Relaxed structures from a DFT study of the aqueous equilibrium [Co(OH)3(H2O)3] ⇌ [Co(OH)4(H2O)2]⁻ + H⁺

They can include metastable forms and fragments. Learned potentials proposed many of the starting structures.

A dissolved species (1 Co, 9 H and 6 O atoms, singlet), relaxed in B3LYP-D4 in a continuum of water:
16
pbc="F F F"
Co -0.013 0.015 -0.084
O -1.112 1.38 -0.697
O 1.347 0.419 -1.281
O 0.805 1.304 1.232
O -1.394 -0.433 1.314
O 1.155 -1.423 0.711
O -0.775 -1.256 -1.203
H -1.651 0.984 -1.398
H 0.954 -2.23 0.206
H 1.534 1.732 0.749
H 1.005 1.141 -1.829
H -0.251 -1.234 -2.017
H -2.15 0.152 1.13
H 2.094 -1.241 0.534
H -1.735 -1.334 1.185
H 0.188 2.025 1.448

A dissolved species (1 Co, 9 H and 6 O atoms, singlet), relaxed in B3LYP-D4 in a continuum of water:
16
pbc="F F F"
Co -0.002 -0.115 0.117
O 1.376 -1.287 -0.297
O -1.329 -1.326 -0.352
O 1.366 1.299 0.548
O -0.027 -0.618 1.905
O 0.015 0.553 -1.786
O -1.429 1.25 0.549
H 0.603 -1.351 1.973
H -1.524 -1.822 0.457
H 0.722 0.055 -2.232
H -1.386 2.037 -0.021
H 2.216 1.101 0.12
H 0.944 -2.106 -0.581
H -0.803 0.29 -2.242
H 1.538 1.211 1.503
H -2.279 0.827 0.338

A dissolved species (1 Co, 7 H and 5 O atoms, quintet), relaxed in B3LYP-D4 in a continuum of water:
13
pbc="F F F"
Co 0.128 0.003 -0.016
O -0.301 -1.064 -1.861
O -1.66 -0.322 0.423
O 0.493 1.562 -0.996
O 1.504 -1.087 0.473
O 0.404 1.274 1.744
H 0.492 -1.223 -2.399
H -0.677 -1.945 -1.696
H -1.938 0.162 1.216
H 0.313 1.452 -1.942
H 1.249 -1.913 0.916
H -0.042 0.942 2.541
H 0.033 2.159 1.596

A dissolved species (1 Co, 5 H and 4 O atoms, quintet), relaxed in B3LYP-D4 in a continuum of water:
10
pbc="F F F"
Co 0.434 -0.045 0.095
O -1.454 -0.786 -0.185
O 0.706 0.244 1.865
O 0.095 1.52 -0.866
O 1.584 -1.174 -0.743
H -2.163 -0.123 -0.244
H -1.764 -1.465 0.438
H 0.203 0.975 2.261
H 0.87 2.101 -0.915
H 1.49 -1.246 -1.707

A dissolved species (1 Co, 9 H and 6 O atoms, quintet), relaxed in B3LYP-D4 in a continuum of water:
16
pbc="F F F"
Co -0.055 0.338 0.053
O 1.02 -1.73 0.062
O -1.441 -0.343 -1.536
O -0.867 2.052 0.144
O 1.365 0.982 1.602
O 1.257 0.608 -1.274
O -1.093 -0.615 1.311
H 0.385 -2.43 0.283
H -1.77 -0.032 1.688
H -1.603 2.11 -0.485
H -1.986 -1.083 -1.222
H 1.244 1.531 -1.569
H 0.987 0.833 2.485
H -0.949 -0.694 -2.297
H 1.344 -1.954 -0.825
H 2.163 0.428 1.579

A dissolved species (1 Co, 7 H and 5 O atoms, quintet), relaxed in B3LYP-D4 in a continuum of water:
13
pbc="F F F"
Co -0.029 -0.011 0.133
O 0.135 -1.461 1.225
O 1.999 0.695 0.46
O 0.421 -0.038 -1.682
O -0.707 1.599 0.817
O -2.12 -0.486 -0.309
H 2.659 0.121 0.036
H -0.005 2.241 1.006
H -0.347 -0.211 -2.248
H 0.546 -2.244 0.822
H -2.22 -1.201 -0.959
H 2.248 0.717 1.399
H -2.579 0.277 -0.699

A dissolved species (1 Co, 9 H and 6 O atoms, quintet), relaxed in B3LYP-D4 in a continuum of water:
16
pbc="F F F"
Co 0.091 -0.171 -0.287
O 1.861 -0.092 1.04
O -0.476 -1.714 0.635
O -1.25 0.77 1.373
O 0.319 1.674 -0.623
O 1.087 -0.919 -1.72
O -1.703 -0.259 -1.557
H 2.015 -1.031 -1.462
H 0.879 1.8 -1.405
H -1.752 0.528 -2.124
H -0.181 -2.508 0.164
H 2.04 0.823 1.312
H -1.207 0.251 2.191
H 1.693 -0.575 1.865
H -2.506 -0.222 -1.012
H -0.911 1.647 1.611

A dissolved species with 12 outer waters (1 Co, 33 H and 18 O atoms, singlet), relaxed in B3LYP-D4 in a continuum of water:
52
pbc="F F F"
Co 0.605 -0.252 -0.027
O 1.684 -1.79 -0.192
O -0.861 -1.186 -0.749
O 2.125 0.836 0.628
O 0.125 -0.748 1.725
O 1.041 0.376 -1.876
O -0.46 1.386 0.079
H 0.622 -1.558 1.918
H -1.41 -1.508 -0.02
H 1.455 -0.363 -2.398
H 0.031 2.211 0.329
H 3.024 0.403 0.661
H 1.047 -2.519 -0.264
H 0.19 0.578 -2.319
H 1.923 1.125 1.551
H -1.272 1.362 0.652
O -2.754 1.475 1.475
H -3.278 1.498 0.637
H -2.792 0.548 1.823
O 3.372 -2.475 1.714
H 3.746 -3.333 1.465
H 2.689 -2.264 1.005
O -3.939 1.515 -1.017
H -4.158 2.41 -1.317
H -3.216 1.209 -1.624
O -0.514 -2.756 -2.865
H -0.734 -3.677 -2.661
H -0.651 -2.244 -2.012
O -1.839 0.535 -2.511
H -2.031 -0.014 -3.303
H -1.586 -0.132 -1.81
O -2.423 -1.063 2.372
H -2.481 -1.173 3.333
H -1.443 -0.987 2.167
O -2.143 -1.359 -4.576
H -1.549 -1.94 -4.039
H -1.634 -1.148 -5.373
O 4.577 -0.248 0.769
H 5.108 0.219 1.431
H 4.316 -1.105 1.194
O 0.553 3.783 0.837
H 1.478 3.753 1.124
H 0.025 3.73 1.667
O 2.157 -1.879 -2.841
H 2.184 -1.952 -1.849
H 1.299 -2.311 -3.049
O 1.105 1.253 3.167
H 0.403 1.935 3.177
H 0.665 0.456 2.758
O -1.076 3.117 2.943
H -1.522 3.659 3.611
H -1.784 2.615 2.476

A dissolved species with 12 outer waters (1 Co, 33 H and 18 O atoms, singlet), relaxed in B3LYP-D4 in a continuum of water:
52
pbc="F F F"
Co -0.769 0.224 -0.488
O 0.722 -0.913 -0.31
O -1.903 -1.258 -0.779
O 0.389 1.806 -0.347
O -1.082 0.217 1.373
O -0.535 0.351 -2.459
O -2.352 1.426 -0.62
H -0.381 -0.306 1.8
H -2.432 -1.41 0.022
H 0.103 -0.315 -2.828
H -2.216 2.338 -0.227
H 1.125 1.841 -1.016
H 0.404 -1.795 -0.557
H -1.401 0.116 -2.878
H 0.812 2.002 0.535
H -2.667 1.567 -1.526
O 2.905 -0.683 -1.705
H 3.646 -1.114 -1.256
H 2.1 -0.766 -1.096
O 1.112 -1.519 -3.549
H 1.939 -1.329 -3.045
H 1.327 -1.398 -4.486
O -1.156 2.441 2.73
H -1.649 2.305 3.552
H -1.17 1.558 2.232
O -0.697 -3.265 -2.155
H -0.079 -2.75 -2.71
H -1.188 -2.575 -1.638
O 1.372 -1.232 2.235
H 1.211 -1.161 1.25
H 1.387 -2.192 2.442
O -2.126 3.783 0.591
H -1.403 4.328 0.244
H -1.787 3.422 1.45
O -3.334 -1.073 1.916
H -4.059 -0.458 1.733
H -2.5 -0.538 1.765
O 1.493 2.6 1.96
H 2.072 1.928 2.395
H 0.655 2.606 2.471
O -3.056 -0.529 -3.026
H -3.09 -1.283 -3.633
H -2.782 -0.912 -2.14
O 2.43 1.947 -2.116
H 2.785 1.031 -1.995
H 3.122 2.537 -1.779
O 3.126 0.641 3.011
H 3.171 0.651 3.979
H 2.529 -0.121 2.785
O 1.385 -3.956 2.873
H 1.983 -4.473 2.31
H 0.51 -4.343 2.712

A dissolved species with 12 outer waters (1 Co, 31 H and 17 O atoms, quintet), relaxed in B3LYP-D4 in a continuum of water:
49
pbc="F F F"
Co 0.418 -1.257 1.077
O 0.138 -2.469 -0.672
O -1.485 -1.292 1.227
O 1.032 0.25 0.107
O 1.574 -2.454 1.761
O 0.535 -0.031 2.874
H 0.891 -2.406 -1.317
H -0.676 -2.198 -1.149
H -1.838 -0.604 1.818
H 1.107 0.156 -0.866
H 1.168 -3.33 1.991
H -0.279 0.528 2.934
H 1.281 0.595 2.75
O 2.237 -2.159 -2.343
H 1.984 -1.24 -2.606
H 2.205 -2.68 -3.159
O -1.82 1.295 2.625
H -2.156 1.945 3.26
H -1.495 1.811 1.842
O -0.615 2.377 0.441
H 0.001 3.058 0.802
H -0.032 1.578 0.304
O -1.482 0.447 -3.153
H -1.862 -0.136 -2.457
H -1.526 1.36 -2.791
O 0.282 -4.813 2.358
H -0.643 -4.517 2.156
H 0.479 -5.493 1.697
O 1.223 0.305 -2.732
H 0.255 0.281 -2.94
H 1.472 1.252 -2.837
O 2.539 1.621 1.782
H 2.124 1.121 1.021
H 3.484 1.409 1.768
O -2.214 -3.796 1.873
H -2.631 -4.168 1.081
H -1.986 -2.857 1.628
O -1.163 3.018 -2.115
H -1.783 3.76 -2.175
H -1.03 2.846 -1.143
O 1.499 3.07 -2.873
H 1.617 3.433 -3.764
H 0.538 3.18 -2.675
O -2.358 -1.363 -1.265
H -3.166 -1.89 -1.35
H -2.18 -1.273 -0.284
O 1.337 4.059 1.479
H 1.113 4.412 2.353
H 1.887 3.258 1.658

A dissolved species with 12 outer waters (1 Co, 31 H and 17 O atoms, quintet), relaxed in B3LYP-D4 in a continuum of water:
49
pbc="F F F"
Co 0.363 0.101 0.732
O 0.414 -1.306 -0.854
O -1.266 -0.785 1.204
O 0.254 1.529 -0.518
O 1.982 -0.372 1.402
O 0.011 1.47 2.325
H 1.247 -1.271 -1.396
H 0.302 -2.21 -0.491
H -1.674 -0.401 1.995
H 0.324 1.228 -1.449
H 2.054 -1.319 1.69
H -0.869 1.928 2.265
H 0.7 2.184 2.372
O 0.425 0.824 -3.266
H -0.416 0.305 -3.353
H 0.352 1.558 -3.893
O 2.536 -0.775 -2.416
H 1.931 -0.138 -2.855
H 3.053 -0.237 -1.768
O -2.972 -0.445 -0.819
H -2.366 -0.64 -0.047
H -3.806 -0.899 -0.63
O -2.356 2.292 -0.61
H -1.383 2.09 -0.592
H -2.756 1.406 -0.739
O -1.852 -0.67 -3.314
H -2.275 -0.614 -2.421
H -2.526 -0.348 -3.932
O -2.145 -5.453 0.644
H -2.739 -5.544 1.405
H -2.74 -5.375 -0.119
O -0.384 -3.322 0.876
H -0.883 -2.505 1.127
H -1.036 -4.055 0.8
O 1.998 3.323 2.403
H 2.208 3.36 1.436
H 1.695 4.214 2.633
O 3.827 0.618 -0.396
H 3.256 0.211 0.299
H 3.487 1.537 -0.447
O -2.451 2.575 2.084
H -2.512 3.514 2.317
H -2.507 2.546 1.091
O 2.403 3.048 -0.273
H 2.374 3.791 -0.894
H 1.55 2.534 -0.407
O 2.042 -3.04 2.068
H 1.981 -3.196 3.022
H 1.146 -3.26 1.71

A dissolved species (1 Co, 8 H and 6 O atoms, charge -1, singlet), relaxed in B3LYP-D4 in a continuum of water:
15
pbc="F F F"
Co -0.063 0.06 -0.052
O 1.407 -1.265 -0.513
O -1.427 1.228 0.484
O 1.289 1.406 0.061
O 0.303 -0.379 1.898
O -1.296 -1.402 -0.061
O -0.288 0.409 -1.88
H -1.089 -0.075 -2.13
H 1.277 1.879 -0.783
H -0.296 -1.134 2.042
H 2.203 -0.703 -0.48
H -1.045 2.114 0.398
H -2.176 -1.017 0.057
H 1.291 -1.464 -1.458
H -0.088 0.345 2.417

A dissolved species (1 Co, 8 H and 6 O atoms, charge -1, singlet), relaxed in B3LYP-D4 in a continuum of water:
15
pbc="F F F"
Co -0.015 0.135 -0.063
O 1.19 -1.35 -0.148
O -0.009 -0.168 1.953
O -1.315 1.521 0.134
O -1.54 -1.206 -0.168
O 1.361 1.389 0.157
O -0.037 0.268 -1.932
H -0.508 1.094 -2.114
H 0.568 -0.937 2.106
H 1.463 -1.444 -1.072
H 2.176 0.891 -0.005
H -1.063 -2.053 -0.238
H -0.823 2.354 0.126
H -1.939 -1.079 -1.046
H 0.493 0.585 2.31

A dissolved species (1 Co, 4 H and 4 O atoms, charge -1, singlet), relaxed in B3LYP-D4 in a continuum of water:
9
pbc="F F F"
Co -0.022 0.397 -0.324
O 1.737 0.988 -0.224
O -0.266 0.497 1.449
O 0.32 -1.286 -0.842
O -1.807 0.313 -0.823
H -2.14 -0.596 -0.868
H 1.262 -1.443 -0.665
H 2.093 0.92 0.674
H -1.178 0.21 1.623

A dissolved species (1 Co, 4 H and 4 O atoms, charge -1, singlet), relaxed in B3LYP-D4 in a continuum of water:
9
pbc="F F F"
Co 0.508 0.195 0.025
O 0.796 -1.339 -0.967
O 0.936 1.735 0.978
O -0.653 0.946 -1.117
O -0.359 -0.559 1.406
H 0.015 -1.705 -1.409
H -0.94 0.276 -1.759
H -0.647 -1.44 1.113
H 0.345 1.891 1.729

A dissolved species (1 Co, 4 H and 4 O atoms, charge -1, singlet), relaxed in B3LYP-D4 in a continuum of water:
9
pbc="F F F"
Co -0.051 -0.441 -0.015
O -0.376 0.983 -1.051
O 0.764 -0.008 1.521
O 1.591 -0.909 -0.789
O -1.773 -0.538 0.657
H 0.462 1.233 -1.473
H 0.068 0.261 2.143
H 1.509 -0.909 -1.755
H -2.195 0.328 0.762

A dissolved species (1 Co, 8 H and 6 O atoms, charge -1, singlet), relaxed in B3LYP-D4 in a continuum of water:
15
pbc="F F F"
Co -0.014 -0.13 -0.098
O 0.928 1.432 0.783
O 1.651 -0.914 -0.45
O -1.785 0.8 0.316
O -0.043 0.898 -1.719
O -0.929 -1.529 -0.94
O -0.103 -0.964 1.617
H 0.682 -1.528 1.661
H 1.753 1.64 0.313
H -1.692 1.444 1.038
H -0.163 0.275 -2.449
H 1.444 -1.683 -1
H -1.06 -2.184 -0.238
H -1.871 1.336 -0.494
H 1.203 1.11 1.659

A dissolved species (1 Co, 8 H and 6 O atoms, charge -1, singlet), relaxed in B3LYP-D4 in a continuum of water:
15
pbc="F F F"
Co -0.034 -0.204 0.12
O 0.886 -1.8 0.461
O -0.997 1.547 -0.315
O -1.372 -0.647 1.35
O -1.074 -0.924 -1.326
O 1.399 0.267 -1.244
O 0.987 0.737 1.429
H 0.333 -2.258 1.111
H -0.409 2.204 -0.724
H 1.587 0.076 1.804
H 1.039 0.687 -2.043
H -1.045 -0.291 2.189
H -1.693 -1.564 -0.948
H -1.57 1.229 -1.038
H 1.963 0.941 -0.827
